Relaxed structures from a DFT study of S at the coincidence interface of Ir(111) with Ti-terminated TiN(111)

They can include metastable forms and reference structures, such as a clean host or a free molecule. Learned potentials proposed many of the starting structures, and made any amorphous part.

A periodic cell (Ir95N39STi52), relaxed in r2SCAN with the first 42 atoms held:
187
Lattice="10.8748 0 0 -5.4374 9.4178 0 5.4374 -3.1393 22.7769" pbc="T T T"
N 8.325 -2.415 18.509
N 11.258 -1.698 18.538
N 14.237 -1.001 18.509
N 6.295 -0.256 18.518
N 9.211 0.513 18.538
N 12.149 1.181 18.538
N 10.056 3.412 18.509
N 2.066 4.091 18.518
N 7.945 5.579 18.518
N -0.002 6.277 18.484
N 4.222 1.892 18.575
N 7.121 2.71 18.575
N 4.963 4.812 18.575
Ti 12.946 -2.128 19.702
Ti 5.066 -1.48 19.694
Ti 7.995 -0.733 19.702
Ti 10.873 -0.001 19.678
Ti 2.955 0.66 19.691
Ti 5.984 1.402 19.691
Ti 8.822 2.229 19.691
Ti 11.678 2.857 19.702
Ti 3.658 3.531 19.691
Ti 6.664 4.481 19.691
Ti 9.62 5.127 19.694
Ti 1.621 5.767 19.694
Ti 4.53 6.526 19.691
Ir 9.544 -0.803 21.832
Ir 12.232 -0.751 21.832
Ir 10.843 1.551 21.832
Ir -0.002 6.277 21.841
Ir 4.015 -0.765 21.875
Ir 6.721 -0.771 21.879
Ir 8.104 1.493 21.891
Ir 2.676 1.65 21.891
Ir 9.526 3.86 21.875
Ir 1.407 3.979 21.879
Ir 8.178 6.206 21.879
Ir 2.766 6.319 21.875
Ir 5.526 6.272 21.891
Ir 5.365 1.597 22.014
Ir 6.806 3.848 22.014
Ir 4.136 3.97 22.014
Ir -0.022 1.58 1.379
Ir 2.704 1.589 1.363
Ir 5.463 1.589 1.362
Ir 8.164 1.577 1.366
Ir -1.403 3.946 1.403
Ir 1.319 3.919 1.396
Ir 4.068 3.922 1.365
Ir 6.783 3.963 1.364
Ir -2.722 6.345 1.398
Ir 0.001 6.296 1.442
Ir 2.739 6.262 1.402
Ir 5.445 6.313 1.366
Ir 1.401 8.63 1.397
Ir 4.098 8.642 1.378
Ir -4.077 8.679 1.375
Ir -1.337 8.688 1.401
Ir 1.357 0.827 3.587
Ir 4.084 0.834 3.588
Ir 6.804 0.819 3.589
Ir 9.516 0.811 3.59
Ir -0.019 3.164 3.597
Ir 2.719 3.168 3.588
Ir 5.439 3.172 3.587
Ir 8.142 3.169 3.594
Ir -1.375 5.532 3.61
Ir 1.367 5.514 3.608
Ir 4.093 5.516 3.587
Ir 6.794 5.533 3.589
Ir -2.717 7.907 3.594
Ir 0.01 7.898 3.606
Ir 2.741 7.872 3.594
Ir 5.45 7.883 3.588
Ir 5.46 0.045 5.803
Ir 8.18 0.05 5.808
Ir 10.882 0.047 5.819
Ir 2.723 0.053 5.817
Ir 1.357 2.387 5.809
Ir 4.082 2.392 5.811
Ir 6.806 2.411 5.806
Ir 9.515 2.404 5.813
Ir 2.716 4.738 5.791
Ir -0.006 4.753 5.789
Ir 5.429 4.754 5.812
Ir 8.148 4.774 5.797
Ir -1.362 7.128 5.793
Ir 1.375 7.107 5.789
Ir 4.087 7.105 5.806
Ir 6.789 7.125 5.81
Ir 9.54 -0.751 8.042
Ir 4.12 -0.685 8.016
Ir 6.853 -0.728 8.001
Ir 12.255 -0.705 8.046
Ir 5.463 1.634 7.968
Ir 8.149 1.644 8.033
Ir 10.853 1.632 8.045
Ir 1.329 3.964 7.987
Ir 4.077 3.957 8.015
Ir 6.784 4 7.992
Ir 9.479 4.013 7.998
Ir 2.733 6.287 7.987
Ir -0.003 6.353 7.96
Ir 8.143 6.368 7.994
Ir 2.739 1.656 8.05
Ir 5.44 6.302 8.052
Ir 1.309 5.542 10.141
Ir -1.362 5.656 10.182
Ir 0.078 7.908 10.172
Ir 9.551 0.808 10.329
Ir 4.148 0.939 10.311
Ir -0.114 3.222 10.315
Ir 2.576 3.219 10.283
Ir 8.111 3.333 10.277
Ir 4.072 5.482 10.257
Ir 6.84 5.727 10.307
Ir 2.796 7.785 10.297
Ir 5.475 7.938 10.342
Ir 2.812 -1.364 10.351
Ir 6.916 0.743 10.355
Ir 1.348 0.889 10.374
S 5.787 2.752 10.695
Ti 4.902 -1.474 12.512
Ti 7.906 -0.704 12.504
Ti 10.864 -0.032 12.51
Ti 2.871 0.679 12.509
Ti 8.781 2.1 12.476
Ti 0.88 2.842 12.508
Ti 3.804 3.584 12.456
Ti 6.682 4.278 12.481
Ti 9.628 4.906 12.489
Ti 1.77 5.814 12.492
Ti 4.642 6.507 12.473
Ti 7.497 7.171 12.501
Ti 5.819 1.381 12.63
N 9.595 -1.217 13.646
N 10.465 1.669 13.649
N 0.461 4.567 13.607
N 3.376 5.275 13.647
N 9.18 6.673 13.629
N 1.223 7.469 13.614
N 12.523 -0.54 13.658
N 4.559 0.191 13.691
N 7.523 0.961 13.709
N 2.546 2.381 13.666
N 5.429 3.105 13.704
N 8.345 3.815 13.667
N 6.253 5.979 13.677
Ti 2.1 4.077 14.84
Ti 7.937 5.52 14.848
Ti -0.002 6.24 14.817
Ti 2.925 6.985 14.848
Ti 11.274 -1.718 14.874
Ti 3.327 -1.003 14.87
Ti 6.263 -0.282 14.868
Ti 9.191 0.479 14.867
Ti 12.13 1.176 14.874
Ti 4.174 1.897 14.889
Ti 7.11 2.648 14.872
Ti 10.042 3.356 14.854
Ti 5.005 4.797 14.859
N 12.949 -2.205 16.094
N 5.011 -1.478 16.083
N 7.943 -0.737 16.091
N 10.869 -0.018 16.095
N 2.924 0.693 16.105
N 5.856 1.433 16.121
N 8.789 2.171 16.102
N 11.719 2.882 16.087
N 3.763 3.6 16.109
N 6.681 4.33 16.112
N 9.619 5.053 16.078
N 1.67 5.779 16.073
N 4.582 6.499 16.095
Ti 6.685 -1.937 17.329
Ti 9.605 -1.21 17.315
Ti 12.545 -0.508 17.319
Ti 4.61 0.223 17.349
Ti 7.54 0.969 17.336
Ti 10.468 1.687 17.317
Ti 2.506 2.388 17.332
Ti 8.366 3.87 17.341
Ti 0.425 4.579 17.325
Ti 3.331 5.298 17.336
Ti 6.251 6.034 17.334
Ti 9.197 6.742 17.328
Ti 5.435 3.132 17.382

A periodic cell (Ir95N39STi52), relaxed in r2SCAN with the first 42 atoms held:
187
Lattice="10.8748 0 0 -5.4374 9.4178 0 5.4374 -3.1393 22.7769" pbc="T T T"
N 8.325 -2.415 18.509
N 11.258 -1.698 18.538
N 14.237 -1.001 18.509
N 6.295 -0.256 18.518
N 9.211 0.513 18.538
N 12.149 1.181 18.538
N 10.056 3.412 18.509
N 2.066 4.091 18.518
N 7.945 5.579 18.518
N -0.002 6.277 18.484
N 4.222 1.892 18.575
N 7.121 2.71 18.575
N 4.963 4.812 18.575
Ti 12.946 -2.128 19.702
Ti 5.066 -1.48 19.694
Ti 7.995 -0.733 19.702
Ti 10.873 -0.001 19.678
Ti 2.955 0.66 19.691
Ti 5.984 1.402 19.691
Ti 8.822 2.229 19.691
Ti 11.678 2.857 19.702
Ti 3.658 3.531 19.691
Ti 6.664 4.481 19.691
Ti 9.62 5.127 19.694
Ti 1.621 5.767 19.694
Ti 4.53 6.526 19.691
Ir 9.544 -0.803 21.832
Ir 12.232 -0.751 21.832
Ir 10.843 1.551 21.832
Ir -0.002 6.277 21.841
Ir 4.015 -0.765 21.875
Ir 6.721 -0.771 21.879
Ir 8.104 1.493 21.891
Ir 2.676 1.65 21.891
Ir 9.526 3.86 21.875
Ir 1.407 3.979 21.879
Ir 8.178 6.206 21.879
Ir 2.766 6.319 21.875
Ir 5.526 6.272 21.891
Ir 5.365 1.597 22.014
Ir 6.806 3.848 22.014
Ir 4.136 3.97 22.014
Ir -0.032 1.561 1.373
Ir 2.694 1.573 1.365
Ir 5.453 1.574 1.366
Ir 8.152 1.561 1.366
Ir -1.412 3.927 1.405
Ir 1.313 3.903 1.399
Ir 4.058 3.905 1.367
Ir 6.773 3.948 1.367
Ir 2.731 6.243 1.407
Ir -2.731 6.328 1.399
Ir -0.007 6.283 1.443
Ir 5.435 6.294 1.369
Ir 1.388 8.617 1.401
Ir 4.081 8.62 1.388
Ir -4.089 8.662 1.373
Ir -1.347 8.675 1.403
Ir 1.343 0.803 3.587
Ir 4.069 0.808 3.598
Ir 6.786 0.79 3.596
Ir 9.5 0.787 3.592
Ir -0.034 3.129 3.587
Ir 2.702 3.146 3.598
Ir 5.422 3.145 3.59
Ir 8.128 3.14 3.599
Ir -1.388 5.502 3.598
Ir 1.347 5.485 3.612
Ir 4.076 5.489 3.599
Ir 6.782 5.507 3.595
Ir 2.729 7.844 3.591
Ir -2.738 7.882 3.587
Ir -0.009 7.864 3.611
Ir 5.437 7.858 3.591
Ir 2.705 0.012 5.808
Ir 5.449 0.017 5.825
Ir 8.154 0.015 5.814
Ir 10.86 0.014 5.817
Ir 1.338 2.359 5.811
Ir 4.068 2.359 5.819
Ir 6.787 2.374 5.821
Ir 9.496 2.356 5.807
Ir -0.009 4.705 5.803
Ir 2.704 4.711 5.827
Ir 5.413 4.721 5.823
Ir 8.104 4.721 5.795
Ir -1.382 7.103 5.804
Ir 1.388 7.095 5.806
Ir 4.06 7.075 5.812
Ir 6.758 7.089 5.806
S -0.452 6.052 7.655
Ir 9.509 -0.792 8.043
Ir 4.076 -0.677 8.024
Ir 6.832 -0.739 8.009
Ir 12.222 -0.748 8.047
Ir 2.715 1.581 8.044
Ir 5.45 1.596 8.038
Ir 8.133 1.597 8.045
Ir 10.829 1.586 8.047
Ir 1.377 3.86 8.028
Ir 4.058 3.916 8.041
Ir 6.746 3.948 8.038
Ir 9.441 3.924 8.03
Ir 2.725 6.253 8.009
Ir 5.393 6.28 8.042
Ir 8.064 6.333 8.017
Ir 1.221 5.516 10.125
Ir 0.023 7.793 10.12
Ir 4.12 0.804 10.314
Ir 6.833 0.777 10.325
Ir 2.654 3.111 10.332
Ir -0.095 3.186 10.3
Ir 8.104 3.204 10.309
Ir 3.995 5.456 10.319
Ir -1.397 5.591 10.284
Ir 6.73 5.562 10.317
Ir 2.697 7.786 10.26
Ir -2.68 7.933 10.287
Ir 1.306 0.819 10.365
Ir 9.492 0.77 10.355
Ir 5.418 3.156 10.361
Ir 5.439 7.882 10.351
Ti 1.812 5.846 12.441
Ti 4.913 -1.405 12.457
Ti 7.933 -0.669 12.497
Ti 10.881 -0.011 12.508
Ti 2.88 0.722 12.493
Ti 5.808 1.472 12.501
Ti 8.801 2.122 12.49
Ti 0.903 2.872 12.506
Ti 3.818 3.638 12.502
Ti 6.701 4.281 12.503
Ti 9.65 4.937 12.52
Ti 4.653 6.543 12.487
Ti 7.506 7.172 12.494
N 9.605 -1.195 13.645
N 12.543 -0.528 13.648
N 0.485 4.591 13.608
N -1.67 6.714 13.616
N 1.234 7.499 13.583
N 4.582 0.24 13.664
N 7.515 0.99 13.677
N 10.489 1.687 13.652
N 2.55 2.404 13.682
N 5.443 3.133 13.709
N 8.37 3.829 13.68
N 3.379 5.316 13.672
N 6.266 5.997 13.684
Ti 6.269 -0.245 14.837
Ti 2.109 4.104 14.846
Ti 0.019 6.275 14.792
Ti 2.93 7.012 14.845
Ti 11.284 -1.704 14.869
Ti 3.339 -0.985 14.855
Ti 9.207 0.491 14.869
Ti 12.144 1.189 14.873
Ti 4.192 1.917 14.865
Ti 7.115 2.656 14.866
Ti 10.056 3.363 14.865
Ti 5.019 4.821 14.865
Ti 7.951 5.535 14.851
N 12.961 -2.19 16.088
N 5.022 -1.46 16.069
N 7.942 -0.719 16.084
N 10.876 -0.007 16.095
N 2.937 0.704 16.1
N 5.861 1.444 16.112
N 8.794 2.179 16.102
N 11.73 2.892 16.089
N 3.77 3.612 16.113
N 6.69 4.342 16.114
N 9.631 5.067 16.075
N 1.674 5.796 16.071
N 4.587 6.516 16.099
Ti 6.686 -1.93 17.323
Ti 9.607 -1.203 17.317
Ti 12.548 -0.503 17.318
Ti 4.612 0.229 17.341
Ti 7.543 0.974 17.33
Ti 10.471 1.692 17.317
Ti 2.51 2.393 17.332
Ti 8.366 3.874 17.344
Ti 0.426 4.588 17.325
Ti 3.335 5.305 17.34
Ti 6.258 6.042 17.332
Ti 9.202 6.747 17.324
Ti 5.437 3.137 17.38

A periodic cell (Ir96N39STi52), relaxed in r2SCAN with the first 42 atoms held:
188
Lattice="10.8748 0 0 -5.4374 9.4178 0 5.4374 -3.1393 22.7769" pbc="T T T"
N 8.325 -2.415 18.509
N 11.258 -1.698 18.538
N 14.237 -1.001 18.509
N 6.295 -0.256 18.518
N 9.211 0.513 18.538
N 12.149 1.181 18.538
N 10.056 3.412 18.509
N 2.066 4.091 18.518
N 7.945 5.579 18.518
N -0.002 6.277 18.484
N 4.222 1.892 18.575
N 7.121 2.71 18.575
N 4.963 4.812 18.575
Ti 12.946 -2.128 19.702
Ti 5.066 -1.48 19.694
Ti 7.995 -0.733 19.702
Ti 10.873 -0.001 19.678
Ti 2.955 0.66 19.691
Ti 5.984 1.402 19.691
Ti 8.822 2.229 19.691
Ti 11.678 2.857 19.702
Ti 3.658 3.531 19.691
Ti 6.664 4.481 19.691
Ti 9.62 5.127 19.694
Ti 1.621 5.767 19.694
Ti 4.53 6.526 19.691
Ir 9.544 -0.803 21.832
Ir 12.232 -0.751 21.832
Ir 10.843 1.551 21.832
Ir -0.002 6.277 21.841
Ir 4.015 -0.765 21.875
Ir 6.721 -0.771 21.879
Ir 8.104 1.493 21.891
Ir 2.676 1.65 21.891
Ir 9.526 3.86 21.875
Ir 1.407 3.979 21.879
Ir 8.178 6.206 21.879
Ir 2.766 6.319 21.875
Ir 5.526 6.272 21.891
Ir 5.365 1.597 22.014
Ir 6.806 3.848 22.014
Ir 4.136 3.97 22.014
Ir -0.028 1.56 1.357
Ir 2.701 1.571 1.351
Ir 5.458 1.572 1.354
Ir 8.159 1.557 1.351
Ir -1.409 3.924 1.392
Ir 1.318 3.898 1.387
Ir 4.065 3.902 1.355
Ir 6.779 3.944 1.354
Ir 2.739 6.24 1.393
Ir -2.725 6.325 1.389
Ir -0.003 6.279 1.432
Ir 5.443 6.291 1.352
Ir 1.397 8.613 1.387
Ir 4.095 8.618 1.358
Ir -4.078 8.659 1.357
Ir -1.341 8.672 1.392
Ir 1.346 0.791 3.554
Ir 4.075 0.804 3.578
Ir 6.798 0.786 3.574
Ir 9.512 0.775 3.555
Ir -0.024 3.13 3.575
Ir 2.712 3.137 3.575
Ir 5.434 3.14 3.573
Ir 8.135 3.132 3.578
Ir -1.376 5.497 3.589
Ir 1.36 5.482 3.589
Ir 4.089 5.484 3.578
Ir 6.791 5.498 3.574
Ir 2.734 7.837 3.575
Ir -2.723 7.873 3.575
Ir 0.004 7.859 3.588
Ir 5.442 7.856 3.555
Ir 2.71 0.012 5.777
Ir 5.451 0.015 5.778
Ir 8.173 0.011 5.771
Ir 10.871 0.002 5.787
Ir 1.353 2.333 5.771
Ir 9.505 2.347 5.777
Ir 4.079 2.351 5.797
Ir 6.794 2.363 5.797
Ir -0.013 4.696 5.77
Ir 2.719 4.689 5.778
Ir 5.428 4.709 5.796
Ir 8.131 4.72 5.779
Ir -1.373 7.081 5.77
Ir 1.371 7.066 5.769
Ir 4.085 7.066 5.776
Ir 6.773 7.079 5.77
Ir 6.846 -0.766 7.945
Ir 4.075 -0.741 7.941
Ir 1.341 3.872 7.943
Ir 9.475 3.91 7.941
Ir -0.007 6.282 7.918
Ir 2.748 6.26 7.939
Ir 8.11 6.322 7.945
Ir 9.525 -0.796 8.011
Ir 12.234 -0.763 8.012
Ir 2.722 1.574 8.014
Ir 5.452 1.59 8.004
Ir 8.149 1.58 8.012
Ir 10.851 1.569 8.012
Ir 4.079 3.901 8.004
Ir 6.768 3.935 8.003
Ir 5.428 6.275 8.01
Ir -1.538 5.442 10.021
Ir 1.485 5.38 10.014
Ir 0.031 8.027 10.021
Ir 4.115 0.805 10.304
Ir 6.858 0.79 10.315
Ir 9.506 0.755 10.349
Ir -0.095 3.141 10.303
Ir 2.68 3.088 10.318
Ir 5.433 3.143 10.343
Ir 8.114 3.173 10.301
Ir 4.063 5.457 10.297
Ir 6.752 5.551 10.32
Ir 2.757 7.777 10.3
Ir -2.681 7.933 10.303
Ir 5.463 7.866 10.35
Ir 1.327 0.811 10.351
S -0.006 6.279 11.259
Ti 7.932 -0.665 12.503
Ti 10.873 -0.007 12.507
Ti 2.876 0.73 12.495
Ti 5.811 1.476 12.499
Ti 8.796 2.122 12.492
Ti 0.895 2.873 12.503
Ti 3.811 3.636 12.498
Ti 6.685 4.29 12.5
Ti 4.637 6.549 12.493
Ti 7.481 7.194 12.501
Ti 4.929 -1.372 12.637
Ti 9.592 4.944 12.63
Ti 1.791 5.825 12.625
N 9.601 -1.19 13.656
N 12.534 -0.514 13.657
N 4.573 0.287 13.707
N 7.511 0.995 13.691
N 10.482 1.689 13.657
N 2.543 2.407 13.69
N 5.436 3.135 13.713
N 8.335 3.812 13.707
N 0.452 4.58 13.686
N 3.401 5.306 13.706
N 6.253 6.003 13.691
N -1.696 6.73 13.688
N 1.242 7.513 13.686
Ti 11.276 -1.697 14.878
Ti 3.315 -0.972 14.883
Ti 6.277 -0.229 14.878
Ti 9.204 0.495 14.878
Ti 12.137 1.192 14.879
Ti 4.185 1.926 14.88
Ti 7.109 2.659 14.879
Ti 10.051 3.355 14.882
Ti 2.1 4.091 14.876
Ti 5.012 4.824 14.879
Ti 7.93 5.546 14.877
Ti -0.001 6.273 14.903
Ti 2.939 7.024 14.88
N 12.95 -2.185 16.102
N 5.013 -1.446 16.101
N 7.944 -0.712 16.102
N 10.873 -0.004 16.1
N 2.928 0.714 16.113
N 5.857 1.452 16.126
N 8.787 2.176 16.113
N 11.724 2.888 16.102
N 3.767 3.614 16.126
N 6.683 4.343 16.126
N 9.616 5.061 16.101
N 1.678 5.794 16.101
N 4.591 6.518 16.113
Ti 6.689 -1.926 17.342
Ti 9.608 -1.198 17.324
Ti 12.541 -0.5 17.325
Ti 4.61 0.229 17.348
Ti 7.543 0.978 17.343
Ti 10.469 1.69 17.324
Ti 2.51 2.392 17.343
Ti 8.366 3.876 17.348
Ti 0.424 4.583 17.342
Ti 3.332 5.305 17.347
Ti 6.253 6.042 17.343
Ti 9.194 6.752 17.343
Ti 5.436 3.138 17.388

A periodic cell (Ir95N39STi52), relaxed in r2SCAN with the first 42 atoms held:
187
Lattice="10.8748 0 0 -5.4374 9.4178 0 5.4374 -3.1393 22.7769" pbc="T T T"
N 8.325 -2.415 18.509
N 11.258 -1.698 18.538
N 14.237 -1.001 18.509
N 6.295 -0.256 18.518
N 9.211 0.513 18.538
N 12.149 1.181 18.538
N 10.056 3.412 18.509
N 2.066 4.091 18.518
N 7.945 5.579 18.518
N -0.002 6.277 18.484
N 4.222 1.892 18.575
N 7.121 2.71 18.575
N 4.963 4.812 18.575
Ti 12.946 -2.128 19.702
Ti 5.066 -1.48 19.694
Ti 7.995 -0.733 19.702
Ti 10.873 -0.001 19.678
Ti 2.955 0.66 19.691
Ti 5.984 1.402 19.691
Ti 8.822 2.229 19.691
Ti 11.678 2.857 19.702
Ti 3.658 3.531 19.691
Ti 6.664 4.481 19.691
Ti 9.62 5.127 19.694
Ti 1.621 5.767 19.694
Ti 4.53 6.526 19.691
Ir 9.544 -0.803 21.832
Ir 12.232 -0.751 21.832
Ir 10.843 1.551 21.832
Ir -0.002 6.277 21.841
Ir 4.015 -0.765 21.875
Ir 6.721 -0.771 21.879
Ir 8.104 1.493 21.891
Ir 2.676 1.65 21.891
Ir 9.526 3.86 21.875
Ir 1.407 3.979 21.879
Ir 8.178 6.206 21.879
Ir 2.766 6.319 21.875
Ir 5.526 6.272 21.891
Ir 5.365 1.597 22.014
Ir 6.806 3.848 22.014
Ir 4.136 3.97 22.014
Ir -0.016 1.567 1.383
Ir 2.709 1.577 1.37
Ir 5.467 1.578 1.366
Ir 8.17 1.564 1.368
Ir -1.397 3.932 1.41
Ir 1.326 3.906 1.4
Ir 4.073 3.911 1.369
Ir 6.788 3.951 1.368
Ir 2.747 6.249 1.406
Ir -2.718 6.333 1.403
Ir 0.005 6.286 1.442
Ir 5.452 6.299 1.372
Ir 1.407 8.62 1.4
Ir 4.106 8.627 1.381
Ir -4.071 8.669 1.383
Ir -1.334 8.677 1.406
Ir 1.367 0.809 3.593
Ir 4.091 0.818 3.596
Ir 6.812 0.799 3.595
Ir 9.524 0.793 3.592
Ir -0.008 3.147 3.602
Ir 8.151 3.148 3.602
Ir 2.724 3.152 3.597
Ir 5.448 3.151 3.596
Ir -1.36 5.51 3.613
Ir 1.373 5.495 3.61
Ir 4.098 5.492 3.602
Ir 6.807 5.508 3.598
Ir -2.699 7.881 3.61
Ir 0.021 7.873 3.604
Ir 2.747 7.851 3.595
Ir 5.455 7.859 3.606
Ir 2.733 0.034 5.815
Ir 5.472 0.033 5.807
Ir 8.192 0.027 5.807
Ir 10.899 0.029 5.814
Ir 1.369 2.381 5.846
Ir 4.093 2.371 5.826
Ir 6.817 2.38 5.821
Ir 9.532 2.381 5.824
Ir 0.007 4.729 5.811
Ir 2.731 4.715 5.817
Ir 5.446 4.729 5.822
Ir 8.156 4.741 5.818
Ir -1.344 7.101 5.8
Ir 1.393 7.084 5.797
Ir 4.104 7.082 5.804
Ir 6.811 7.096 5.811
Ir 6.869 -0.766 8.011
Ir 9.554 -0.784 8.035
Ir 4.13 -0.726 8.006
Ir 12.269 -0.742 8.046
Ir 2.748 1.598 8.05
Ir 5.473 1.608 8.028
Ir 8.17 1.61 8.039
Ir 10.872 1.578 8.045
Ir 4.093 3.939 8.039
Ir 1.357 3.995 8.047
Ir 6.796 3.959 8.031
Ir 9.496 3.975 8.024
Ir 2.781 6.287 7.998
Ir 5.469 6.292 8.04
Ir 8.168 6.339 8.012
Ir 0.011 6.352 7.958
S 1.071 4.88 10.232
Ir -1.287 5.596 10.203
Ir 2.763 7.774 10.248
Ir 0.099 7.904 10.173
Ir 4.164 0.777 10.311
Ir 6.88 0.789 10.31
Ir 5.431 3.15 10.347
Ir 8.107 3.22 10.304
Ir 4.117 5.475 10.285
Ir 6.834 5.563 10.319
Ir -2.627 7.925 10.302
Ir 9.513 0.682 10.357
Ir 1.342 0.791 10.364
Ir 10.667 3.035 10.392
Ir 2.688 3.116 10.368
Ir 5.487 7.857 10.353
Ti 1.785 5.881 12.272
Ti 4.885 -1.449 12.498
Ti 7.889 -0.69 12.482
Ti 10.864 -0.021 12.514
Ti 2.875 0.719 12.49
Ti 5.794 1.46 12.496
Ti 8.782 2.108 12.481
Ti 0.882 2.857 12.546
Ti 3.814 3.643 12.513
Ti 6.673 4.279 12.498
Ti 9.59 4.921 12.53
Ti 4.618 6.552 12.491
Ti 7.474 7.184 12.499
N 9.576 -1.195 13.639
N 0.445 4.585 13.58
N 3.326 5.325 13.624
N 9.17 6.688 13.623
N 1.208 7.481 13.582
N 12.53 -0.525 13.655
N 4.57 0.23 13.665
N 7.496 0.976 13.674
N 10.47 1.674 13.662
N 2.54 2.4 13.688
N 5.429 3.124 13.708
N 8.337 3.811 13.681
N 6.239 5.994 13.677
Ti 6.252 -0.246 14.84
Ti 2.081 4.117 14.823
Ti 0.006 6.249 14.785
Ti 2.901 7.003 14.826
Ti 11.267 -1.71 14.873
Ti 3.327 -0.995 14.857
Ti 9.188 0.48 14.865
Ti 12.136 1.18 14.883
Ti 4.178 1.912 14.866
Ti 7.097 2.65 14.861
Ti 10.031 3.351 14.867
Ti 5.001 4.819 14.866
Ti 7.926 5.53 14.855
N 12.949 -2.194 16.09
N 5.012 -1.468 16.069
N 7.93 -0.728 16.079
N 10.864 -0.011 16.095
N 2.929 0.7 16.102
N 5.851 1.437 16.111
N 8.781 2.173 16.102
N 11.719 2.892 16.085
N 3.754 3.613 16.107
N 6.673 4.338 16.113
N 9.618 5.062 16.073
N 1.661 5.791 16.059
N 4.569 6.513 16.091
Ti 6.679 -1.932 17.317
Ti 9.602 -1.206 17.314
Ti 12.543 -0.505 17.318
Ti 4.606 0.227 17.343
Ti 7.54 0.97 17.33
Ti 10.467 1.691 17.317
Ti 2.506 2.396 17.329
Ti 8.361 3.873 17.342
Ti 0.421 4.583 17.321
Ti 3.328 5.303 17.333
Ti 6.25 6.039 17.332
Ti 9.197 6.745 17.326
Ti 5.433 3.134 17.379
